Relaxed surfaces of TiBeP (P63/mmc)

Miller indices refer to the conventional cell with roughly a = 3.5 Å, c = 12.8 Å. A slab's termination, or an adsorbate's site, needn't be the most stable one. Unless it was free, the lattice is the bulk crystal's, which may come from another functional.

A (10-14) slab (20 Be, 20 P and 20 Ti atoms), relaxed in r2SCAN:
60
Lattice="3.546 0 0 0 18.0096 0 0 0 24.4845" pbc="T T F"
Be 1.773 2.982 7.327
P 0 7.379 7.275
P 1.773 11.873 7.26
Be 0 16.485 7.342
P 0 2.089 7.818
P 1.773 15.585 7.795
Ti 1.773 0.188 7.924
Be 1.773 6.604 7.948
Be 0 11.099 7.936
Ti 0 13.692 7.919
Ti 0 4.691 7.972
Ti 1.773 9.205 7.954
Be 0 0.843 9.57
P 1.773 5.292 9.593
P 0 9.84 9.624
Be 1.773 14.403 9.592
Ti 1.773 2.732 10.046
Ti 0 7.258 9.982
Ti 1.773 11.748 9.983
Ti 0 16.221 10.045
P 0 13.627 10.34
P 1.773 0.127 10.371
Be 0 4.669 10.448
Be 1.773 9.116 10.389
Be 1.773 16.716 11.842
P 0 3.201 11.867
P 1.773 7.733 11.89
Be 0 12.277 11.889
Ti 0 0.627 12.242
Ti 0 9.631 12.242
Ti 1.773 14.156 12.196
Ti 1.773 5.107 12.288
Be 1.773 2.547 12.642
Be 0 6.985 12.596
P 1.773 11.529 12.594
P 0 16.061 12.618
Be 0 14.594 14.037
P 1.773 1.126 14.113
P 0 5.636 14.144
Be 1.773 10.146 14.096
Ti 0 3.041 14.439
Ti 1.773 16.531 14.438
Ti 1.773 7.515 14.502
Ti 0 12.004 14.502
Be 0 0.41 14.915
Be 1.773 4.859 14.893
P 0 9.423 14.86
P 1.773 13.971 14.892
Be 0 8.164 16.548
Ti 1.773 10.058 16.531
Be 1.773 12.659 16.537
Ti 0 14.572 16.512
Ti 1.773 1.065 16.561
Ti 0 5.571 16.565
P 1.773 3.678 16.69
P 0 17.174 16.666
Be 0 2.778 17.143
P 1.773 7.39 17.224
P 0 11.884 17.209
Be 1.773 16.28 17.157

A (10-13) slab (20 Be, 20 P and 20 Ti atoms), relaxed in r2SCAN with the first 24 atoms held:
60
Lattice="3.546 0 0 1.773 16.0727 0 0 0 26.8625" pbc="T T F"
P 1.773 6.14 11.089
Ti 3.546 8.094 11.207
Be 1.773 9.998 11.29
Be 3.546 1.668 11.709
Ti 1.773 3.636 11.836
Be 3.546 5.603 11.963
Be 3.546 13.346 12.383
Ti 1.773 15.25 12.465
P 1.773 1.132 12.583
P 1.773 8.875 13.003
Ti 3.546 10.792 13.094
P 1.773 12.709 13.186
P 3.546 4.38 13.606
Ti 1.773 6.334 13.724
Be 3.546 8.238 13.806
Be 3.546 15.981 14.226
Ti 3.546 1.876 14.353
Be 1.773 3.843 14.48
Be 1.773 11.586 14.899
Ti 3.546 13.49 14.982
P 1.773 15.444 15.1
P 3.546 7.115 15.519
Ti 1.773 9.032 15.611
P 3.546 10.949 15.703
Be 1.773 0.821 7.292
P 1.773 4.51 7.519
Ti 3.546 2.602 7.666
P 1.773 12.316 7.847
P 1.773 16.061 7.871
Ti 3.546 14.215 8.258
P 3.546 7.907 8.476
Be 3.546 11.657 8.63
Ti 1.773 9.785 8.885
Be 1.773 3.406 9.219
Ti 3.546 5.308 9.343
Be 1.773 7.265 9.316
Be 1.773 15.126 9.818
Ti 1.773 0.91 10.037
P 3.546 2.827 10.083
P 3.546 10.632 10.472
Ti 1.773 12.566 10.578
P 3.546 14.466 10.666
P 1.773 2.645 16.133
Ti 3.546 4.573 16.183
Be 1.773 6.444 16.359
Be 1.773 14.238 16.699
Ti 1.773 0.121 16.821
Be 3.546 2.058 17.033
Ti 1.773 11.812 17.437
P 3.546 13.724 17.634
Ti 3.546 7.396 17.933
P 1.773 9.254 18.175
P 1.773 5.543 18.313
Ti 1.773 2.948 18.562
Be 3.546 10.284 18.595
P 3.546 1.085 18.948
Be 3.546 4.726 18.896
Ti 1.773 14.592 19.113
Be 3.546 12.48 19.271
Be 1.773 0.27 19.576

A (11-28) slab (36 Be, 36 P and 36 Ti atoms), relaxed in r2SCAN:
108
Lattice="6.1418 0 0 0 19.3557 0 0 0 24.4081" pbc="T T F"
P 2.097 8.175 7.246
P 4.045 17.852 7.246
P 4.044 3.341 7.271
Be 2.002 3.451 7.347
P 2.098 13.019 7.271
Be 4.14 13.129 7.347
Be 4.133 8.295 7.39
Be 2.009 17.973 7.39
Ti 3.087 0.853 7.614
Ti 3.103 5.69 7.617
Ti 3.055 10.53 7.614
Ti 3.039 15.368 7.617
P 1.005 1.961 8.332
P 5.137 11.639 8.332
P 5.147 6.807 8.355
P 0.995 16.485 8.355
Be 5.106 2.018 8.467
Be 1.048 6.863 8.463
Be 1.036 11.696 8.467
Be 5.094 16.541 8.463
Ti 6.124 4.415 8.674
Ti 0.014 9.261 8.673
Ti 0.017 14.092 8.674
Ti 6.127 18.939 8.673
Be 2.022 0.798 9.791
P 4.111 0.786 9.822
Ti 3.097 3.216 9.823
P 2.043 5.588 9.78
Ti 3.029 8.057 9.818
P 2.031 10.464 9.822
Be 4.12 10.476 9.791
Ti 3.045 12.894 9.823
P 4.099 15.266 9.78
Ti 3.113 17.735 9.818
Be 4.131 5.693 9.852
Be 2.011 15.371 9.852
Ti 6.12 1.872 11.043
Be 1.035 4.309 11.024
P 5.134 4.284 10.968
Ti 0.034 6.7 11.035
Be 1.018 9.117 10.988
P 5.119 9.136 10.992
Ti 0.022 11.55 11.043
P 1.007 13.962 10.968
Be 5.106 13.987 11.024
Ti 6.108 16.378 11.035
P 1.023 18.814 10.992
Be 5.124 18.795 10.988
Ti 3.071 0.583 12.204
P 2.054 2.98 12.185
Be 4.103 3.05 12.244
Ti 3.063 5.422 12.204
Be 4.103 7.794 12.165
P 2.054 7.864 12.223
Ti 3.071 10.261 12.204
Be 2.038 12.728 12.244
P 4.088 12.658 12.185
Ti 3.079 15.1 12.204
Be 2.038 17.472 12.165
P 4.088 17.542 12.223
Be 1.018 1.726 13.42
P 5.119 1.708 13.417
Ti 0.034 4.144 13.373
Be 1.035 6.535 13.384
P 5.134 6.56 13.44
Ti 6.12 8.972 13.366
P 1.023 11.385 13.417
Be 5.124 11.404 13.42
Ti 6.108 13.822 13.373
P 1.007 16.238 13.44
Be 5.106 16.213 13.384
Ti 0.022 18.65 13.366
P 2.031 0.38 14.587
Be 4.12 0.368 14.617
Ti 3.029 2.787 14.591
Be 4.131 5.151 14.556
P 2.043 5.256 14.628
Ti 3.097 7.627 14.585
Be 2.022 10.046 14.617
P 4.111 10.058 14.587
Ti 3.113 12.465 14.591
Be 2.011 14.829 14.556
P 4.099 14.933 14.628
Ti 3.045 17.305 14.585
Ti 0.014 1.583 15.735
Ti 6.124 6.429 15.735
Ti 6.127 11.261 15.735
Ti 0.017 16.107 15.735
Be 1.048 3.981 15.945
Be 5.106 8.826 15.941
Be 5.094 13.659 15.945
Be 1.036 18.503 15.941
P 5.147 4.037 16.053
P 1.005 8.883 16.076
P 0.995 13.715 16.053
P 5.137 18.561 16.076
Ti 3.055 0.313 16.794
Ti 3.103 5.154 16.791
Ti 3.087 9.991 16.794
Ti 3.039 14.831 16.791
Be 4.133 2.548 17.018
Be 2.009 12.226 17.018
Be 2.002 7.393 17.061
P 4.044 7.503 17.137
Be 4.14 17.071 17.061
P 2.098 17.18 17.137
P 2.097 2.669 17.162
P 4.045 12.347 17.162

A (11-20) slab (24 Be, 24 P and 24 Ti atoms), relaxed in r2SCAN:
72
Lattice="6.1418 0 0 0 13.1703 0 0 0 23.565" pbc="T T F"
Be 2.073 2.063 7.142
Be 2.073 4.522 7.142
Be 4.069 8.648 7.142
Be 4.069 11.107 7.142
P 4.156 1.574 7.263
P 4.156 5.011 7.263
P 1.986 8.159 7.263
P 1.986 11.596 7.263
Ti 0 0 7.61
Ti 6.087 3.293 7.605
Ti 0 6.585 7.61
Ti 0.055 9.878 7.605
P 1.067 1.624 9.055
Be 5.107 1.673 9.132
Be 5.107 4.912 9.132
P 1.067 4.961 9.055
P 5.075 8.209 9.055
Be 1.035 8.258 9.132
Be 1.035 11.497 9.132
P 5.075 11.547 9.055
Ti 3.071 0 9.176
Ti 3.128 3.293 9.229
Ti 3.071 6.585 9.176
Ti 3.014 9.878 9.229
Ti 0 0 10.903
P 4.096 1.619 10.906
Be 2.034 1.672 10.881
Ti 0.017 3.293 10.924
Be 2.034 4.913 10.881
P 4.096 4.966 10.906
Ti 0 6.585 10.903
P 2.046 8.204 10.906
Be 4.108 8.258 10.881
Ti 6.125 9.878 10.924
Be 4.108 11.498 10.881
P 2.046 11.552 10.906
Ti 3.088 3.293 12.641
Ti 3.054 9.878 12.641
Ti 3.071 0 12.662
P 1.025 1.619 12.659
Be 5.105 1.672 12.684
Be 5.105 4.913 12.684
P 1.025 4.966 12.659
Ti 3.071 6.585 12.662
P 5.117 8.204 12.659
Be 1.037 8.258 12.684
Be 1.037 11.498 12.684
P 5.117 11.552 12.659
Ti 0.057 3.293 14.336
Ti 6.084 9.878 14.336
Ti 0 0 14.389
Be 2.036 1.673 14.433
Be 2.036 4.912 14.433
Ti 0 6.585 14.389
Be 4.106 8.258 14.433
Be 4.106 11.497 14.433
P 4.138 1.624 14.51
P 4.138 4.961 14.51
P 2.004 8.209 14.51
P 2.004 11.547 14.51
Ti 3.071 0 15.955
Ti 3.016 3.293 15.96
Ti 3.071 6.585 15.955
Ti 3.126 9.878 15.96
P 1.085 1.574 16.302
P 1.085 5.011 16.302
P 5.057 8.159 16.302
P 5.057 11.596 16.302
Be 5.144 2.063 16.423
Be 5.144 4.522 16.423
Be 0.998 8.648 16.423
Be 0.998 11.107 16.423
